Relaxed structures from a DFT study of interstitial N at the Σ3 (111)[1-10] symmetric tilt grain boundary in CsCl-type RuAl

They can include metastable forms and reference structures, such as a clean host or a free molecule. Learned potentials proposed many of the starting structures, and made any amorphous part.

A periodic cell (Al56NRu56), relaxed in r2SCAN with the first 20 atoms held:
113
Lattice="8.4373 0 0 4.2186 7.3069 0 0 0 24.9677" pbc="T T T"
Al 4.219 1.218 0
Al 8.437 1.218 0
Al 6.328 4.871 0
Al 10.547 4.871 0
Ru 2.109 0 1.16
Ru 6.328 0 1.16
Ru 4.219 3.653 1.16
Ru 8.437 3.653 1.16
Al 2.109 2.436 1.958
Al 6.328 2.436 1.958
Al 4.219 6.089 1.958
Al 8.437 6.089 1.958
Al 2.109 2.436 23.01
Al 6.328 2.436 23.01
Al 4.219 6.089 23.01
Al 8.437 6.089 23.01
Ru 2.109 0 23.808
Ru 6.328 0 23.808
Ru 4.219 3.653 23.808
Ru 8.437 3.653 23.808
Ru 4.22 1.22 2.611
Ru 8.436 1.22 2.612
Ru 6.328 4.872 2.612
Ru 10.547 4.875 2.608
Al 2.11 0.004 3.738
Al 6.328 0.008 3.742
Al 4.22 3.659 3.742
Al 8.437 3.659 3.742
Ru 2.11 2.441 4.471
Ru 6.329 2.443 4.483
Ru 4.218 6.099 4.479
Ru 8.438 6.099 4.479
Al 4.22 1.229 5.348
Al 8.436 1.229 5.349
Al 6.328 4.885 5.338
Al 10.547 4.882 5.322
Ru 2.11 0.009 6.216
Ru 6.328 0.014 6.229
Ru 4.224 3.67 6.226
Ru 8.433 3.67 6.226
Al 6.329 2.449 7.103
Al 2.11 2.454 7.051
Al 4.221 6.116 7.098
Al 8.436 6.116 7.098
Ru 10.547 4.887 7.923
Ru 4.209 1.248 7.972
Ru 8.448 1.248 7.973
Ru 6.328 4.889 7.957
Al 6.328 0.038 8.74
Al 4.235 3.691 8.729
Al 8.422 3.692 8.729
Al 6.329 7.301 8.72
Ru 2.109 2.417 9.702
Ru 6.329 2.48 9.84
Ru 4.251 6.112 9.785
Ru 8.406 6.112 9.785
Al 10.547 5.083 10.366
Al 4.232 1.203 10.517
Al 8.425 1.203 10.518
Al 6.328 4.869 10.53
Ru 4.16 3.631 11.347
Ru 8.496 3.631 11.347
Ru 6.329 7.303 11.329
Ru 6.329 0.032 11.378
N 2.11 3.547 11.374
Al 6.328 2.431 12.439
Al 4.229 6.089 12.444
Al 8.427 6.089 12.443
Al 2.109 2.251 12.691
Ru 4.28 3.635 13.693
Ru 8.375 3.636 13.694
Ru 6.327 7.233 13.677
Ru 10.546 7.27 13.705
Al 4.192 1.196 14.47
Al 8.462 1.195 14.469
Al 10.547 4.808 14.487
Al 6.327 4.857 14.499
Ru 6.328 2.394 15.103
Ru 4.198 6.071 15.12
Ru 8.458 6.071 15.119
Ru 2.108 2.42 15.204
Al 4.216 3.64 16.262
Al 8.439 3.64 16.263
Al 6.328 7.285 16.257
Al 10.546 7.293 16.277
Ru 4.219 1.202 17.001
Ru 8.437 1.201 17.002
Ru 6.327 4.852 17.001
Ru 10.546 4.86 17.014
Al 2.109 2.42 17.884
Al 6.328 2.419 17.862
Al 4.22 6.077 17.865
Al 8.434 6.077 17.864
Ru 4.22 3.641 18.744
Ru 8.435 3.641 18.745
Ru 6.327 7.291 18.743
Ru 10.546 7.294 18.751
Al 4.216 1.206 19.624
Al 8.439 1.206 19.624
Al 6.328 4.859 19.625
Al 10.547 4.858 19.63
Ru 2.109 2.425 20.492
Ru 6.327 2.424 20.487
Ru 4.219 6.079 20.489
Ru 8.437 6.079 20.488
Al 4.219 3.644 21.227
Al 8.436 3.644 21.227
Al 6.328 7.297 21.227
Al 10.546 7.297 21.231
Ru 4.219 1.214 22.358
Ru 8.437 1.214 22.357
Ru 6.328 4.867 22.356
Ru 10.546 4.868 22.359

A periodic cell (Al56NRu56), relaxed in r2SCAN with the first 20 atoms held:
113
Lattice="8.4373 0 0 4.2186 7.3069 0 0 0 24.9677" pbc="T T T"
Al 4.219 1.218 0
Al 8.437 1.218 0
Al 6.328 4.871 0
Al 10.547 4.871 0
Ru 2.109 0 1.16
Ru 6.328 0 1.16
Ru 4.219 3.653 1.16
Ru 8.437 3.653 1.16
Al 2.109 2.436 1.958
Al 6.328 2.436 1.958
Al 4.219 6.089 1.958
Al 8.437 6.089 1.958
Al 2.109 2.436 23.01
Al 6.328 2.436 23.01
Al 4.219 6.089 23.01
Al 8.437 6.089 23.01
Ru 2.109 0 23.808
Ru 6.328 0 23.808
Ru 4.219 3.653 23.808
Ru 8.437 3.653 23.808
Ru 4.218 1.216 2.609
Ru 8.433 1.215 2.611
Ru 6.324 4.868 2.611
Ru 10.546 4.87 2.612
Al 8.431 3.648 3.743
Al 6.321 7.302 3.734
Al 4.211 3.649 3.755
Al 10.54 7.3 3.755
Ru 2.102 2.43 4.479
Ru 6.321 2.431 4.479
Ru 4.209 6.082 4.484
Ru 8.429 6.083 4.479
Al 4.206 1.21 5.338
Al 8.424 1.211 5.342
Al 6.316 4.862 5.342
Al 10.543 4.869 5.355
Ru 8.431 3.65 6.229
Ru 6.32 7.302 6.214
Ru 6.301 0.011 6.254
Ru 4.214 3.625 6.254
Al 2.089 2.443 7.078
Al 6.327 2.437 7.11
Al 4.193 6.075 7.082
Al 8.432 6.069 7.078
Ru 4.214 1.216 7.993
Ru 8.421 1.24 7.963
Ru 6.337 4.849 7.964
Ru 10.549 4.874 7.993
Al 6.123 7.19 8.639
Al 8.45 3.663 8.738
Al 6.373 0.011 8.758
Al 4.249 3.689 8.758
N 3.217 0.64 9.672
Ru 2.143 2.475 9.787
Ru 6.356 2.453 9.834
Ru 4.226 6.094 9.846
Ru 8.488 6.1 9.788
Al 8.472 1.242 10.518
Al 6.366 4.891 10.518
Al 10.57 4.885 10.541
Al 4.4 1.323 10.907
Ru 8.482 3.68 11.316
Ru 2.175 0.04 11.409
Ru 6.404 0.006 11.365
Ru 4.261 3.718 11.367
Al 2.131 2.488 12.466
Al 6.417 2.492 12.497
Al 4.304 6.142 12.486
Al 8.489 6.087 12.468
Ru 2.13 0.015 13.724
Ru 6.364 0.013 13.682
Ru 4.245 3.682 13.684
Ru 8.474 3.676 13.664
Al 4.257 1.241 14.469
Al 8.452 1.248 14.468
Al 6.36 4.872 14.467
Al 10.571 4.889 14.46
Ru 2.137 2.441 15.109
Ru 6.348 2.45 15.128
Ru 4.25 6.109 15.111
Ru 8.452 6.114 15.11
Al 8.455 3.666 16.247
Al 2.127 0.013 16.288
Al 6.346 0.012 16.259
Al 4.236 3.667 16.261
Ru 4.237 1.23 16.997
Ru 8.453 1.23 16.994
Ru 6.345 4.882 16.994
Ru 10.563 4.883 16.986
Al 2.124 2.447 17.861
Al 6.344 2.446 17.863
Al 4.233 6.099 17.861
Al 8.453 6.099 17.861
Ru 6.341 0.008 18.74
Ru 4.231 3.662 18.741
Ru 8.451 3.663 18.737
Ru 2.122 0.008 18.751
Al 4.231 1.225 19.621
Al 8.447 1.225 19.62
Al 6.34 4.876 19.62
Al 10.557 4.877 19.617
Ru 2.119 2.44 20.486
Ru 6.337 2.44 20.487
Ru 4.228 6.094 20.486
Ru 8.447 6.094 20.486
Al 2.117 0.003 21.23
Al 6.336 0.003 21.224
Al 4.226 3.657 21.225
Al 8.446 3.657 21.223
Ru 4.223 1.219 22.358
Ru 8.44 1.22 22.357
Ru 6.332 4.872 22.357
Ru 10.55 4.873 22.357

A periodic cell (Al56NRu56), relaxed in r2SCAN with the first 20 atoms held:
113
Lattice="8.4373 0 0 4.2186 7.3069 0 0 0 24.9677" pbc="T T T"
Al 4.219 1.218 0
Al 8.437 1.218 0
Al 6.328 4.871 0
Al 10.547 4.871 0
Ru 2.109 0 1.16
Ru 6.328 0 1.16
Ru 4.219 3.653 1.16
Ru 8.437 3.653 1.16
Al 2.109 2.436 1.958
Al 6.328 2.436 1.958
Al 4.219 6.089 1.958
Al 8.437 6.089 1.958
Al 2.109 2.436 23.01
Al 6.328 2.436 23.01
Al 4.219 6.089 23.01
Al 8.437 6.089 23.01
Ru 2.109 0 23.808
Ru 6.328 0 23.808
Ru 4.219 3.653 23.808
Ru 8.437 3.653 23.808
Ru 4.219 1.216 2.615
Ru 8.438 1.217 2.613
Ru 6.329 4.871 2.615
Ru 10.546 4.871 2.615
Al 4.219 3.652 3.746
Al 8.437 3.653 3.745
Al 6.329 7.305 3.745
Al 10.547 7.305 3.747
Ru 2.109 2.434 4.487
Ru 6.329 2.436 4.484
Ru 4.221 6.087 4.485
Ru 8.437 6.087 4.489
Al 8.436 1.216 5.345
Al 4.221 1.217 5.351
Al 6.329 4.871 5.364
Al 10.548 4.873 5.35
Ru 2.11 0.003 6.232
Ru 6.328 0 6.233
Ru 4.218 3.652 6.234
Ru 8.44 3.652 6.233
Al 2.111 2.437 7.114
Al 6.326 2.442 7.107
Al 4.223 6.086 7.108
Al 8.433 6.087 7.117
Ru 4.221 1.215 7.974
Ru 8.435 1.218 7.96
Ru 6.33 4.874 7.992
Ru 10.544 4.877 7.973
Al 6.325 0 8.731
Al 4.213 3.652 8.719
Al 8.436 3.659 8.725
Al 6.33 7.306 8.723
Ru 2.1 2.429 9.835
Ru 6.35 2.445 9.809
Ru 4.238 6.104 9.81
Ru 8.429 6.085 9.864
Al 4.255 1.23 10.502
Al 8.437 1.218 10.509
Al 10.574 4.896 10.499
Al 6.346 4.881 10.606
Ru 4.209 3.649 11.241
Ru 6.364 0.019 11.327
Ru 2.141 0.063 11.317
Ru 8.509 3.649 11.318
Al 2.242 2.514 12.485
Al 6.349 2.513 12.483
N 5.685 4.502 12.483
Al 4.297 6.071 12.484
Al 8.513 6.135 12.484
Ru 6.362 0.02 13.643
Ru 2.139 0.062 13.65
Ru 8.506 3.649 13.649
Ru 4.209 3.65 13.728
Al 6.345 4.881 14.362
Al 4.252 1.23 14.467
Al 8.436 1.218 14.459
Al 10.572 4.895 14.468
Ru 2.098 2.43 15.134
Ru 8.427 6.086 15.104
Ru 6.348 2.445 15.158
Ru 4.236 6.104 15.157
Al 6.324 0 16.238
Al 4.21 3.651 16.249
Al 8.435 3.659 16.243
Al 6.328 7.306 16.244
Ru 4.22 1.215 16.995
Ru 8.433 1.218 17.008
Ru 6.328 4.873 16.975
Ru 10.542 4.878 16.995
Al 2.11 2.437 17.855
Al 6.325 2.442 17.86
Al 4.221 6.086 17.86
Al 8.431 6.087 17.851
Ru 2.108 0.003 18.735
Ru 4.216 3.653 18.735
Ru 8.439 3.652 18.735
Ru 10.545 7.306 18.735
Al 4.22 1.217 19.617
Al 8.435 1.216 19.623
Al 6.328 4.871 19.604
Al 10.547 4.872 19.618
Ru 2.108 2.434 20.481
Ru 6.327 2.436 20.484
Ru 4.22 6.087 20.483
Ru 8.436 6.087 20.48
Al 4.218 3.652 21.222
Al 8.436 3.653 21.222
Al 6.328 7.305 21.223
Al 10.546 7.305 21.221
Ru 4.219 1.216 22.353
Ru 8.437 1.217 22.355
Ru 6.329 4.871 22.353
Ru 10.546 4.87 22.353

A periodic cell (Al56NRu56), relaxed in r2SCAN with the first 20 atoms held:
113
Lattice="8.4373 0 0 4.2186 7.3069 0 0 0 24.9677" pbc="T T T"
Al 4.219 1.218 0
Al 8.437 1.218 0
Al 6.328 4.871 0
Al 10.547 4.871 0
Ru 2.109 0 1.16
Ru 6.328 0 1.16
Ru 4.219 3.653 1.16
Ru 8.437 3.653 1.16
Al 2.109 2.436 1.958
Al 6.328 2.436 1.958
Al 4.219 6.089 1.958
Al 8.437 6.089 1.958
Al 2.109 2.436 23.01
Al 6.328 2.436 23.01
Al 4.219 6.089 23.01
Al 8.437 6.089 23.01
Ru 2.109 0 23.808
Ru 6.328 0 23.808
Ru 4.219 3.653 23.808
Ru 8.437 3.653 23.808
Ru 4.224 1.214 2.597
Ru 8.439 1.211 2.61
Ru 6.33 4.869 2.609
Ru 10.553 4.872 2.609
Al 4.224 3.652 3.744
Al 8.441 3.651 3.735
Al 6.332 7.302 3.743
Al 10.562 7.297 3.757
Ru 2.11 2.434 4.462
Ru 6.34 2.428 4.478
Ru 4.232 6.081 4.487
Ru 8.45 6.083 4.478
Al 4.231 1.211 5.263
Al 6.332 4.869 5.333
Al 8.445 1.209 5.359
Al 10.558 4.869 5.359
Ru 2.129 0.006 6.238
Ru 4.224 3.635 6.238
Ru 8.438 3.654 6.221
Ru 10.556 7.303 6.27
Al 2.068 2.462 7.006
Al 6.376 2.462 7.082
Al 8.441 6.035 7.082
Al 4.203 6.1 7.111
Ru 4.314 1.164 7.848
Ru 6.304 4.888 7.949
Ru 8.434 1.249 8.034
Ru 10.521 4.862 8.034
Al 4.245 3.746 8.74
Al 8.351 3.707 8.712
Al 6.263 7.242 8.741
Al 10.563 7.3 8.809
N 3.037 1.901 8.918
Ru 6.261 2.487 9.827
Ru 4.175 6.117 9.826
Ru 8.362 6.126 9.828
Ru 1.836 2.598 10.103
Al 6.225 4.933 10.509
Al 4.169 1.249 10.618
Al 8.282 1.192 10.607
Al 10.493 5.024 10.606
Ru 8.307 3.731 11.33
Ru 2.026 0.078 11.367
Ru 6.237 0.056 11.426
Ru 4.112 3.691 11.367
Al 6.254 2.474 12.485
Al 4.145 6.136 12.471
Al 8.371 6.14 12.486
Al 2.045 2.476 12.643
Ru 2.066 0.003 13.689
Ru 4.195 3.691 13.688
Ru 8.373 3.691 13.656
Ru 6.29 0.023 13.752
Al 4.165 1.249 14.483
Al 8.434 1.259 14.476
Al 6.3 4.889 14.474
Al 10.509 4.855 14.476
Ru 6.309 2.432 15.119
Ru 4.178 6.113 15.11
Ru 8.433 6.109 15.12
Ru 2.096 2.445 15.194
Al 2.095 0.008 16.262
Al 6.313 0.011 16.3
Al 4.207 3.664 16.263
Al 8.422 3.664 16.252
Ru 4.205 1.227 17.011
Ru 8.423 1.227 17.006
Ru 6.314 4.881 16.99
Ru 10.533 4.882 17.006
Al 2.096 2.445 17.881
Al 6.316 2.446 17.866
Al 4.207 6.097 17.866
Al 8.423 6.096 17.866
Ru 2.097 0.005 18.746
Ru 4.208 3.662 18.746
Ru 8.424 3.661 18.742
Ru 6.316 0.007 18.76
Al 4.207 1.224 19.629
Al 8.429 1.224 19.627
Al 6.318 4.876 19.62
Al 10.536 4.874 19.627
Ru 2.1 2.439 20.492
Ru 6.319 2.44 20.489
Ru 4.21 6.092 20.489
Ru 8.428 6.092 20.489
Al 2.102 0.001 21.228
Al 6.321 0.002 21.234
Al 4.212 3.657 21.228
Al 8.429 3.657 21.226
Ru 4.215 1.219 22.36
Ru 8.434 1.219 22.359
Ru 6.325 4.872 22.359
Ru 10.543 4.872 22.36

A slab (Al56NRu56, net moment 2.2 μB), relaxed in r2SCAN with the first 20 atoms held:
113
Lattice="8.4373 0 0 4.2186 7.3069 0 0 0 36.33" pbc="T T F"
Al 2.105 2.441 15.773
Al 6.323 2.441 15.773
Al 4.214 6.095 15.773
Al 8.433 6.095 15.773
Ru 2.105 0.006 16.574
Ru 6.323 0.006 16.574
Ru 4.214 3.659 16.574
Ru 8.433 3.659 16.574
Al 4.214 1.224 17.731
Al 8.433 1.224 17.731
Al 6.323 4.877 17.731
Al 10.542 4.877 17.731
Ru 2.105 0.006 18.892
Ru 6.323 0.006 18.892
Ru 4.214 3.659 18.892
Ru 8.433 3.659 18.892
Al 2.105 2.441 19.678
Al 6.323 2.441 19.678
Al 4.214 6.095 19.678
Al 8.433 6.095 19.678
N 2.106 2.441 6.175
Ru 2.104 0.486 6.33
Ru 3.795 3.422 6.329
Ru 8.853 3.421 6.331
Ru 6.317 0.022 6.474
Al 6.323 4.877 7.111
Al 4.26 1.198 7.359
Al 8.382 1.194 7.358
Al 10.542 4.948 7.355
Ru 6.323 2.456 7.9
Ru 4.231 6.089 7.904
Ru 8.417 6.09 7.902
Ru 2.104 2.444 8.17
Al 4.23 3.671 8.871
Al 8.416 3.671 8.87
Al 6.323 7.297 8.873
Al 6.323 0.007 8.96
Ru 6.323 4.877 9.712
Ru 4.209 1.229 9.833
Ru 8.437 1.23 9.832
Ru 10.541 4.872 9.832
Al 6.323 2.463 10.583
Al 4.231 6.087 10.582
Al 8.414 6.086 10.582
Al 2.105 2.442 10.739
Ru 6.323 0.006 11.479
Ru 4.221 3.665 11.461
Ru 8.425 3.664 11.46
Ru 6.323 7.304 11.462
Al 4.211 1.226 12.419
Al 8.435 1.226 12.419
Al 6.323 4.878 12.361
Al 10.542 4.874 12.419
Ru 6.323 2.444 13.234
Ru 4.215 6.095 13.234
Ru 8.431 6.095 13.234
Ru 2.104 2.442 13.271
Al 6.323 0.006 13.981
Al 4.222 3.664 13.973
Al 8.424 3.664 13.973
Al 6.323 7.304 13.973
Ru 4.215 1.224 15.108
Ru 8.431 1.224 15.108
Ru 6.324 4.878 15.1
Ru 10.542 4.879 15.108
Ru 4.214 1.224 20.355
Ru 8.432 1.224 20.355
Ru 6.324 4.877 20.354
Ru 10.542 4.877 20.355
Al 2.105 0.005 21.484
Al 6.323 0.005 21.484
Al 4.214 3.659 21.484
Al 8.433 3.659 21.484
Ru 2.105 2.441 22.214
Ru 6.323 2.441 22.214
Ru 4.214 6.095 22.214
Ru 8.433 6.095 22.214
Al 4.214 1.224 23.081
Al 8.433 1.224 23.081
Al 6.323 4.877 23.081
Al 10.542 4.877 23.081
Ru 2.105 0.006 23.98
Ru 6.323 0.006 23.981
Ru 4.214 3.659 23.98
Ru 8.433 3.659 23.98
Al 2.105 2.441 24.809
Al 6.323 2.441 24.809
Al 4.214 6.094 24.809
Al 8.433 6.094 24.809
Ru 4.214 1.222 25.696
Ru 8.433 1.222 25.696
Ru 6.324 4.875 25.696
Ru 10.542 4.876 25.696
Al 2.105 0.004 26.571
Al 6.324 0.004 26.571
Al 4.214 3.658 26.571
Al 8.433 3.658 26.571
Ru 2.105 2.439 27.387
Ru 6.324 2.439 27.387
Ru 4.214 6.093 27.387
Ru 8.433 6.093 27.387
Al 4.214 1.222 28.251
Al 8.433 1.222 28.251
Al 6.324 4.875 28.251
Al 10.542 4.875 28.251
Ru 2.105 0.004 29.178
Ru 6.324 0.004 29.178
Ru 4.214 3.657 29.178
Ru 8.433 3.657 29.178
Al 2.105 2.438 29.837
Al 6.323 2.438 29.837
Al 4.214 6.091 29.837
Al 8.433 6.091 29.837

A slab (Al56NRu56, net moment 4.6 μB), relaxed in r2SCAN with the first 20 atoms held:
113
Lattice="8.4373 0 0 4.2186 7.3069 0 0 0 36.33" pbc="T T F"
Al 2.105 2.441 15.773
Al 6.323 2.441 15.773
Al 4.214 6.095 15.773
Al 8.433 6.095 15.773
Ru 2.105 0.006 16.574
Ru 6.323 0.006 16.574
Ru 4.214 3.659 16.574
Ru 8.433 3.659 16.574
Al 4.214 1.224 17.731
Al 8.433 1.224 17.731
Al 6.323 4.877 17.731
Al 10.542 4.877 17.731
Ru 2.105 0.006 18.892
Ru 6.323 0.006 18.892
Ru 4.214 3.659 18.892
Ru 8.433 3.659 18.892
Al 2.105 2.441 19.678
Al 6.323 2.441 19.678
Al 4.214 6.095 19.678
Al 8.433 6.095 19.678
N 9.294 5.585 6.248
Ru 8.514 3.869 6.403
Ru 10.385 7.124 6.385
Ru 2.01 0.115 6.51
Ru 4.399 3.555 6.455
Al 8.292 1.278 7.164
Al 4.236 1.195 7.271
Al 10.773 4.744 7.29
Al 6.341 4.917 7.266
Ru 2.083 2.355 7.907
Ru 4.261 6.145 7.937
Ru 6.283 2.484 7.951
Ru 8.403 6.111 8.01
Al 6.334 0.011 8.918
Al 8.439 3.653 8.926
Al 4.203 3.669 8.963
Al 6.325 7.303 9.005
Ru 8.42 1.234 9.744
Ru 4.218 1.214 9.784
Ru 6.337 4.877 9.789
Ru 10.541 4.876 9.774
Al 2.099 2.432 10.603
Al 6.326 2.439 10.621
Al 4.218 6.105 10.604
Al 8.438 6.094 10.656
Ru 2.105 0.007 11.498
Ru 6.327 0.005 11.468
Ru 4.206 3.664 11.477
Ru 8.437 3.658 11.47
Al 4.218 1.225 12.392
Al 8.432 1.224 12.372
Al 6.324 4.875 12.395
Al 10.54 4.88 12.398
Ru 2.104 2.44 13.238
Ru 6.324 2.442 13.24
Ru 4.215 6.097 13.239
Ru 8.433 6.096 13.25
Al 2.102 0.007 13.987
Al 6.326 0.006 13.974
Al 4.213 3.66 13.977
Al 8.434 3.657 13.976
Ru 4.215 1.225 15.108
Ru 8.432 1.225 15.106
Ru 6.323 4.876 15.109
Ru 10.542 4.877 15.11
Ru 4.214 1.224 20.355
Ru 8.432 1.224 20.355
Ru 6.324 4.877 20.354
Ru 10.542 4.877 20.355
Al 2.105 0.005 21.483
Al 6.323 0.005 21.484
Al 4.214 3.659 21.484
Al 8.433 3.659 21.484
Ru 2.105 2.441 22.214
Ru 6.324 2.441 22.214
Ru 4.214 6.095 22.214
Ru 8.433 6.095 22.214
Al 4.214 1.224 23.081
Al 8.433 1.224 23.081
Al 6.324 4.877 23.08
Al 10.542 4.877 23.08
Ru 2.105 0.006 23.98
Ru 6.324 0.006 23.98
Ru 4.214 3.659 23.981
Ru 8.433 3.659 23.981
Al 2.105 2.441 24.809
Al 6.324 2.441 24.809
Al 4.214 6.094 24.809
Al 8.433 6.094 24.809
Ru 4.214 1.222 25.696
Ru 8.433 1.222 25.696
Ru 6.324 4.876 25.696
Ru 10.542 4.876 25.696
Al 2.105 0.004 26.571
Al 6.324 0.004 26.571
Al 4.214 3.658 26.571
Al 8.433 3.658 26.571
Ru 2.105 2.439 27.387
Ru 6.324 2.439 27.387
Ru 4.214 6.093 27.387
Ru 8.433 6.093 27.387
Al 4.214 1.222 28.251
Al 8.433 1.222 28.251
Al 6.324 4.876 28.251
Al 10.542 4.876 28.251
Ru 2.105 0.004 29.178
Ru 6.324 0.004 29.178
Ru 4.214 3.658 29.178
Ru 8.433 3.658 29.178
Al 2.105 2.438 29.837
Al 6.324 2.438 29.837
Al 4.214 6.092 29.837
Al 8.433 6.092 29.837
